Relaxed structures: amorphous Si68B17La15 oxynitride with 60% N

A learned potential made each cell by melting and quenching, and DFT then relaxed it at 0 K.

A cell of the glass, with its volume free (B7La6N35O23Si28), relaxed in r2SCAN+rVV10:
99
Lattice="10.5619 0 0 0 10.5619 0 0 0 10.5619" pbc="T T T"
N 4.851 2.817 0.011
N 7.197 2.212 0.118
N 3.973 5.43 0.065
O 9.735 2.52 0.32
O 1.963 3.399 0.304
Si 7.764 6.458 0.345
N 5.773 10.262 0.293
N 6.616 5.16 0.609
Si 5.69 1.431 0.741
O 7.341 7.991 0.755
Si 0.738 2.551 0.909
O 8.441 10.528 0.9
O 0.906 0.936 0.975
N 9.283 6.013 1.144
Si 7.13 9.531 1.233
Si 5.035 5.515 1.417
B 1.914 0.314 1.733
La 3.965 8.944 1.801
N 3.085 1.019 1.945
N 1.623 9.462 2.023
La 8.337 3.632 2.165
N 4.805 6.861 2.327
O 4.844 4.184 2.355
N 5.778 1.449 2.468
N 0.422 3.17 2.476
N 0.989 5.793 2.696
Si 9.914 6.403 2.684
N 6.834 9.393 2.948
B 1.134 4.348 2.983
Si 4.136 1.336 3.148
N 9.958 8.026 3.139
O 10.351 0.293 3.205
Si 0.496 9.385 3.31
B 1.925 6.497 3.472
O 7.092 6.531 3.58
Si 6.179 0.241 3.731
Si 10.511 1.831 3.687
N 8.957 2.304 3.907
N 9.164 5.333 3.933
O 4.519 10.465 3.941
Si 5.075 3.904 3.959
O 2.043 4.232 3.963
Si 4.487 6.793 3.991
N 2.81 7.192 4.133
N 6.784 3.771 4.238
Si 6.952 8.087 4.199
N 3.997 2.587 4.314
O 1.308 1.8 4.606
O 4.637 5.301 4.672
Si 7.491 5.338 4.682
Si 2.421 2.953 4.883
N 5.4 7.941 4.888
Si 9.806 8.002 4.908
Si 7.69 2.344 4.99
N 0.594 9.07 5.038
N 6.729 0.945 5.129
B 9.952 5.337 5.178
N 8.212 8.326 5.331
O 10.395 6.586 5.554
N 10.213 4.195 5.948
N 7.26 5.589 6.323
N 2.348 3.489 6.466
N 8.168 2.654 6.573
O 10.452 0.355 6.745
La 4.032 8.293 6.742
Si 0.81 9.571 6.654
B 9.428 3.226 6.764
O 5.106 3.749 6.819
O 2.422 10.022 6.91
Si 0.869 4.077 7.16
Si 3.711 3.082 7.41
Si 6.101 4.961 7.399
La 6.534 1.222 7.569
La 7.625 7.677 7.592
N 4.042 1.474 7.707
N 0.395 8.382 7.836
N 10.394 2.895 7.86
O 0.883 5.469 7.959
Si 10.493 1.232 8.139
N 5.419 6.333 8.14
Si 2.876 0.404 8.3
O 5.815 9.393 8.32
Si 1.2 6.98 8.456
N 2.848 7.169 8.53
O 3.229 3.911 8.714
O 6.717 3.979 8.655
N 1.353 0.726 8.942
N 9.135 0.595 9.019
Si 4.218 6.64 9.342
O 3.674 9.965 9.372
N 8.683 6.593 9.473
B 5.036 9.401 9.564
O 0.539 6.89 10.067
La 0.239 9.493 10.145
Si 6.348 3.679 10.184
O 4.809 8.022 10.158
Si 3.442 3.823 10.294
B 9.817 6.437 10.323
Si 8.642 1.309 10.427

A cell of the glass, with its volume free (B7La6N35O23Si28), relaxed in r2SCAN+rVV10:
99
Lattice="10.6296 0 0 0 10.6296 0 0 0 10.6296" pbc="T T T"
La 4.644 4.186 0.324
N 0.502 4.92 0.266
O 6.227 7.049 0.252
Si 1.153 10.084 0.388
Si 8.052 3.677 0.47
Si 4.772 7.631 0.537
N 2.594 0.509 0.564
Si 4.287 10.57 0.653
O 2.396 3.409 0.816
Si 9.733 1.681 0.972
O 6.733 4.134 1.249
Si 2.166 1.934 1.538
O 9.369 3.498 1.5
Si 9.158 9.741 1.582
N 0.315 9.308 1.678
Si 10.376 4.914 1.852
N 0.576 1.814 1.994
N 9.311 6.134 2.115
O 4.477 7.759 2.127
N 9.007 0.743 2.297
N 4.674 10.408 2.34
La 6.719 6.251 2.551
N 8.349 8.711 2.625
O 3.274 2.069 2.699
O 0.707 4.491 3.107
Si 4.152 8.979 3.149
Si 9.201 7.336 3.296
Si 4.461 1.19 3.385
Si 10.32 1.352 3.429
Si 0.82 9.159 3.363
N 5.918 1.987 3.524
N 2.523 9.248 3.697
O 5.044 6.306 4.048
La 7.33 10.437 4.043
O 0.228 10.555 4.016
N 0.055 7.805 4.126
O 5.358 8.859 4.291
N 7.99 6.799 4.418
N 9.948 2.563 4.557
Si 0.248 4.012 4.636
O 7.261 4.127 4.642
Si 5.866 3.19 4.707
B 4.302 5.59 4.839
N 4.432 4.106 4.917
N 3.915 0.659 4.962
Si 8.194 5.425 5.339
Si 2.74 10.027 5.295
N 10.001 5.342 5.406
O 1.629 3.681 5.499
N 3.158 5.957 5.747
Si 10.484 7.086 5.713
Si 3.067 4.249 5.971
Si 5.212 8.627 5.966
O 8.686 0.018 6.067
O 5.978 2.208 6.109
N 3.525 8.742 6.132
O 1.554 10.551 6.194
Si 4.892 0.912 6.355
O 9.231 7.943 6.434
N 5.951 10.15 6.437
La 8.527 2.596 6.728
Si 2.721 7.33 6.676
O 5.861 7.403 6.709
O 7.769 5.09 6.881
N 1.012 7.523 6.947
Si 8.966 9.412 7.067
O 3.519 3.689 7.42
O 10.524 2.238 7.628
B 6.758 10.219 7.625
N 4.116 0.896 7.848
O 7.557 9.117 7.905
La 1.699 0.823 8.235
B 4.609 4.022 8.25
O 10.227 4.452 8.338
N 3.216 7.246 8.296
B 0.314 3.283 8.432
N 10.043 9.682 8.37
N 6.885 0.742 8.48
La 7.152 6.683 8.459
Si 0.28 8.125 8.539
N 4.834 5.321 8.791
Si 5.288 1.439 8.91
N 5.355 3.09 9.02
B 3.88 6.28 9.076
N 9.858 7.022 9.205
N 1.364 3.067 9.34
Si 10.013 5.446 9.65
Si 2.947 8.117 9.717
N 1.481 8.922 9.694
B 9.608 10.254 9.675
O 8.453 4.889 10.061
Si 7.303 0.678 10.195
N 10.545 0.504 10.374
N 4.2 9.075 10.445
B 1.393 3.838 10.493
N 3.546 6.624 10.52
N 5.541 0.887 10.585
N 8.27 2.067 10.569
N 8.41 9.987 10.55

A cell of the glass, with its volume free (B7La6N35O23Si28), relaxed in r2SCAN+rVV10:
99
Lattice="10.9822 0 0 0 10.9822 0 0 0 10.9822" pbc="T T T"
N 9.558 3.163 0.101
O 7.504 0.113 0.213
O 1.148 0.66 0.192
O 3.763 7.085 0.206
B 10.159 9.15 0.246
N 2.76 9.335 0.17
O 9.535 7.906 0.273
N 10.52 5.626 0.844
B 3.369 8.214 0.836
Si 6.097 10.506 0.913
Si 1.487 10.234 0.985
Si 1.232 5.248 1.097
N 0.214 9.107 1.193
Si 10.252 3.943 1.431
La 2.874 1.935 1.537
Si 10.719 7.343 1.546
N 5.332 0.797 1.682
N 6.771 3.399 1.726
N 1.006 3.717 1.853
N 1.422 6.719 1.934
O 6.409 9.183 1.861
N 3.776 8.252 2.33
N 2.242 10.775 2.398
Si 5.928 2.12 2.513
Si 5.554 8.074 2.669
O 6.192 6.589 2.789
O 9.856 7.307 2.947
N 9.53 3.799 3.037
Si 7.8 3.449 3.06
Si 2.472 7.104 3.189
O 4.59 2.907 3.308
Si 2.948 9.618 3.324
N 7.188 1.982 3.721
N 1.885 8.447 4.038
N 2.937 5.787 4.066
N 7.751 4.715 4.245
B 9.188 4.726 4.174
O 5.527 8.499 4.21
La 1.087 4.046 4.332
Si 6.761 6.127 4.304
Si 9.495 7.214 4.52
O 2.752 1.813 4.552
O 7.895 7.238 4.739
N 3.77 10.353 4.666
Si 4.08 2.774 4.876
O 6.546 10.785 5.002
N 10.078 5.511 5.058
Si 5.309 9.777 5.139
Si 6.813 1.363 5.225
O 1.079 10.611 5.177
Si 0.879 8.975 5.301
Si 2.533 0.35 5.354
N 5.592 5.733 5.399
N 10.232 8.422 5.426
Si 3.934 5.795 5.451
O 5.308 2.035 5.639
N 3.528 4.071 5.936
N 7.781 1.841 6.502
N 1.178 2.653 6.472
O 5.412 9.217 6.612
N 3.535 7.015 6.663
B 10.616 7.895 6.779
N 1.287 5.405 6.942
Si 10.462 5.409 6.919
N 1.053 8.287 6.902
N 2.695 0.622 7.017
Si 2.161 3.922 7.109
La 6.315 4.051 7.056
B 2.054 1.891 7.317
Si 1.995 6.962 7.419
N 9.977 6.897 7.546
Si 4.496 8.212 7.488
B 8.169 1.317 7.639
O 9.922 4.246 7.894
B 3.248 10.821 8.092
N 3.532 9.398 8.314
N 2.553 2.814 8.423
N 5.628 7.551 8.549
O 5.4 2.422 8.559
N 8.579 0.967 8.865
O 2.197 6.87 9.039
N 7.154 4.899 9.076
Si 3.957 2.21 9.297
O 7.725 9.256 9.265
N 3.509 0.529 9.355
N 4.489 5.21 9.375
Si 5.929 6.038 9.425
La 10.861 2.033 9.661
La 9.179 5.951 9.693
Si 6.379 8.465 9.756
Si 3.811 9.93 9.946
Si 8.365 10.608 9.88
Si 3.216 6.026 10.024
O 9.857 10.215 10.39
La 6.923 2.865 10.471
N 5.402 9.658 10.528
O 6.763 7.06 10.578
O 4.16 2.675 10.826
O 2.192 5.019 10.811

A cell of the glass, with its volume free (B7La7N36O25Si29), relaxed in r2SCAN+rVV10:
104
Lattice="10.9223 0 0 0 10.9223 0 0 0 10.9223" pbc="T T T"
Si 4.973 0.925 0.283
N 6.804 4.388 0.355
O 4.932 8.071 0.502
O 6.281 10.801 0.63
N 10.851 10.348 0.831
La 3.269 3.891 0.904
Si 10.235 4.789 0.941
N 8.435 9.089 1.043
B 9.504 10.232 1.116
N 9.336 3.185 1.324
N 0.874 4.421 1.464
N 9.132 5.981 1.514
N 3.541 6.438 1.619
O 1.93 8.388 1.566
O 2.227 0.407 1.681
Si 7.543 5.138 1.682
Si 7.404 10.356 1.709
N 8.752 0.458 1.768
N 4.55 1.682 1.792
N 6.778 6.7 1.779
Si 8.341 7.5 1.795
Si 5.152 7.191 1.924
Si 0.689 0.16 2.172
B 2.469 7.2 2.241
Si 9.459 1.876 2.48
Si 3.496 0.713 2.708
N 0.211 1.716 2.704
B 1.306 8.582 2.832
O 4.069 10.092 2.795
Si 0.69 3.453 2.874
O 7.41 4.39 3.102
N 6.795 9.921 3.238
N 0.658 9.741 3.329
O 2.237 3.517 3.403
N 1.7 7.319 3.447
O 8.679 7.834 3.412
N 5.098 7.781 3.522
La 6.271 2.525 3.645
Si 5.208 9.463 3.694
O 10.465 4.014 3.858
O 8.821 1.833 4.056
N 3.209 1.202 4.289
Si 7.891 9.005 4.275
O 4.562 3.601 4.445
Si 3.139 2.859 4.612
B 5.766 7.268 4.704
Si 10.774 9.586 4.866
N 9.087 10.063 4.878
La 9.584 5.597 5.097
Si 1.467 7.151 5.169
O 10.884 7.972 5.226
N 6.867 8.063 5.338
O 4.995 9.778 5.286
Si 8.723 0.772 5.372
O 7.049 0.894 5.378
N 5.113 6.215 5.482
N 0.996 5.607 5.635
B 5.94 5.183 5.737
N 0.628 10.585 5.913
N 6.888 4.299 5.987
N 2.684 7.915 6.024
O 2.538 3.299 6.09
La 2.926 10.596 6.25
Si 5.872 8.938 6.55
Si 1.804 4.673 6.727
Si 3.87 6.955 6.723
Si 6.201 0.801 6.827
O 4.677 1.326 6.76
N 9.456 1.074 6.982
Si 0.132 0.372 7.326
O 3.217 5.478 7.29
N 6.499 10.205 7.431
Si 7.422 3.712 7.477
N 7.059 2.012 7.647
O 9.043 3.93 7.581
N 4.955 7.969 7.562
N 9.998 6.278 7.791
N 1.507 1.149 7.974
N 0.811 4.005 8.014
La 4.29 3.143 8.241
B 9.475 7.353 8.32
Si 8.407 1.282 8.408
Si 10.228 4.769 8.475
O 10.734 10.132 8.52
N 6.504 4.246 8.805
N 8.916 8.465 8.777
B 9.435 9.747 8.81
Si 1.212 2.517 8.916
O 8.535 10.757 9.18
La 6.537 8.98 9.592
N 8.292 2.262 9.831
O 2.532 2.925 9.801
O 6.957 6.809 9.77
O 0.001 2.048 9.953
Si 6.149 5.475 9.99
O 2.654 7.737 9.983
Si 6.81 3.082 10.147
N 5.412 2.183 10.187
N 9.974 4.519 10.155
N 4.459 5.527 10.187
La 1.886 9.879 10.353
O 3.969 10.836 10.436
Si 9.65 2.864 10.575
Si 3.775 6.952 10.773

A cell of the glass, with its volume free (B7La6N35O23Si28), relaxed in r2SCAN+rVV10:
99
Lattice="10.6798 0 0 0 10.6798 0 0 0 10.6798" pbc="T T T"
B 8.283 0.291 0.026
O 4.127 6.08 0.088
Si 7.026 6.968 0.056
N 6.924 5.343 0.272
Si 4.215 2.634 0.357
N 1.485 6.202 0.611
Si 4.247 7.621 0.714
B 0.562 1.54 0.761
O 5.73 3.091 0.787
O 8.316 7.76 0.847
N 8.286 2.962 0.944
O 3.257 3.916 0.872
N 3.687 1.127 0.978
N 7.683 10.412 1.045
N 1.067 0.189 1.052
N 5.915 7.81 1.16
B 9.553 3.376 1.365
O 10.506 2.331 1.584
Si 7.34 8.86 1.723
O 9.934 4.656 1.754
Si 1.626 6.954 2.109
N 0.762 8.396 2.109
La 5.391 5.257 2.308
N 3.389 7.418 2.25
Si 1.169 9.975 2.54
Si 4.01 0.642 2.62
La 7.151 1.821 2.692
O 5.471 10.577 2.854
N 2.881 10.072 3.047
O 4.269 2.123 3.24
La 1.936 3.117 3.252
Si 10.213 5.045 3.341
N 1.046 5.916 3.426
N 7.502 9.023 3.394
O 0.255 0.036 3.621
Si 3.429 8.514 3.635
O 6.906 4.243 3.684
O 8.969 5.886 3.988
N 10.388 3.573 4.114
Si 6.13 9.66 4.128
O 3.138 4.893 4.513
N 4.892 8.599 4.535
N 8.357 1.515 4.71
Si 7.836 5.022 4.824
Si 2.024 6.069 4.882
La 9.378 9.697 4.948
N 2.684 7.665 4.971
O 2.341 2.267 5.249
Si 9.469 2.778 5.282
N 6.392 0.031 5.499
N 6.856 6.225 5.544
B 7.38 1.127 5.688
Si 4.157 7.909 5.984
N 8.462 4.004 6.055
B 7.278 7.354 6.14
O 10.542 2.011 6.222
Si 1.4 1.613 6.365
N 0.021 8.411 6.389
O 1.542 0.01 6.532
B 5.752 5.701 6.459
N 1.395 5.779 6.52
N 4.569 6.43 6.631
La 3.605 4.116 6.766
N 7.538 8.444 6.772
N 7.349 1.793 6.959
N 5.891 4.378 6.963
Si 5.49 10.488 7.02
O 4.544 1.173 7.17
Si 0.941 7.329 7.199
N 4.379 9.151 7.228
Si 7.269 3.48 7.266
O 9.654 10.532 7.313
Si 0.581 9.689 7.41
N 2.131 2.234 7.797
Si 0.692 5.087 8.096
N 1.889 8.398 8.129
Si 3.494 1.4 8.369
N 10.5 3.734 8.441
Si 7.387 8.874 8.395
N 6.557 10.43 8.406
O 0.061 6.553 8.463
Si 7.455 1.308 8.567
Si 3.327 9.091 8.643
B 9.548 10.359 8.729
Si 1.218 3.05 9.022
N 7.196 3.014 9.028
N 2.18 4.63 9.068
O 8.849 9.064 9.091
O 0.271 10.091 9.066
N 3.049 0.017 9.207
O 6.792 7.604 9.253
O 4.167 2.492 9.416
N 8.809 0.773 9.537
O 3.767 8.526 10.155
N 1.37 2.02 10.35
La 0.002 8.07 10.453
Si 7.18 3.72 10.596
Si 2.66 5.26 10.585
Si 2.358 0.603 10.658

A cell of the glass, with its volume free (B7La6N35O23Si28), relaxed in r2SCAN+rVV10:
99
Lattice="10.9061 0 0 0 10.9061 0 0 0 10.9061" pbc="T T T"
N 6.355 8.714 0.103
N 10.361 10.365 0.243
Si 1.056 9.981 0.29
N 8.134 0.343 0.401
B 2.816 1.147 0.444
Si 7.819 7.838 0.428
B 9.548 5.86 0.731
N 1.562 8.412 0.802
Si 8.157 2.026 0.886
O 9.704 2.438 0.95
B 3.819 6.42 0.93
O 1.904 0.261 0.989
N 3.249 2.323 1.044
La 0.787 3.412 1.058
N 8.246 6.39 1.187
N 10.841 5.945 1.521
O 8.589 8.859 1.461
Si 9.222 10.337 1.523
N 2.879 6.15 1.787
Si 1.416 7.042 1.811
B 3.788 3.14 2.036
N 5.115 3.648 2.05
N 7.356 1.869 2.404
O 7.598 4.456 2.745
Si 7.85 6.054 2.795
Si 6.502 3.256 2.906
O 2.861 3.744 2.975
N 9.479 0.031 3.101
N 1.03 1.707 3.288
Si 10.725 5.925 3.34
N 6.474 6.858 3.32
N 1.032 7.138 3.513
O 9.211 6.389 3.636
Si 8.205 1.124 3.707
Si 1.75 3.04 3.943
N 0.258 4.298 3.859
Si 10.683 1.001 4.095
La 4.558 5.361 4.084
B 6.618 7.81 4.252
N 9.392 2.107 4.428
N 6.244 3.216 4.61
O 3.63 7.469 4.556
N 7.136 0.572 4.922
Si 9.931 3.599 4.928
Si 2.049 7.157 4.92
N 6.625 8.679 5.22
O 8.706 4.582 5.266
N 2.547 2.711 5.421
O 2.311 5.504 5.379
Si 6.438 1.912 5.782
Si 7.216 4.187 5.78
N 0.296 0.74 5.932
O 0.018 6.223 5.928
Si 7.372 10.04 5.888
N 6.202 5.499 6.127
O 1.851 8.086 6.238
N 0.067 3.45 6.335
Si 0.968 4.972 6.259
N 8.969 9.916 6.413
N 4.916 1.434 6.474
Si 1.229 2.142 6.481
La 4.38 8.348 6.704
Si 3.704 2.628 6.783
N 7.417 2.838 6.861
Si 9.949 0.178 6.975
B 4.999 0.168 7.138
O 6.19 10.316 7.052
O 4.627 3.809 7.502
Si 5.718 5.142 7.688
N 2.313 2.423 7.83
O 1.456 5.036 7.805
La 0.09 7.479 7.791
N 3.935 10.41 7.807
O 9.307 5.781 8.029
O 4.565 6.305 8.111
N 9.939 0.812 8.548
La 9.1 3.259 8.631
Si 1.913 3.793 8.844
N 6.845 5.072 8.972
N 2.232 7.118 9.15
Si 8.268 5.939 9.258
O 8.096 9.907 9.331
Si 3.522 6.062 9.402
Si 4.187 10.653 9.449
O 1.459 9.676 9.609
O 0.586 3.362 9.665
N 3.167 4.464 9.774
O 8.38 7.481 9.812
N 5.668 0.426 9.916
Si 9.314 10.866 9.865
O 3.189 0.924 10.037
Si 2.414 8.414 10.126
N 3.988 9.104 10.245
La 5.126 2.914 10.309
O 9.429 5.226 10.419
Si 6.863 10.317 10.382
O 7.452 2.829 10.602
B 5.03 8.234 10.699
N 4.58 6.77 10.773
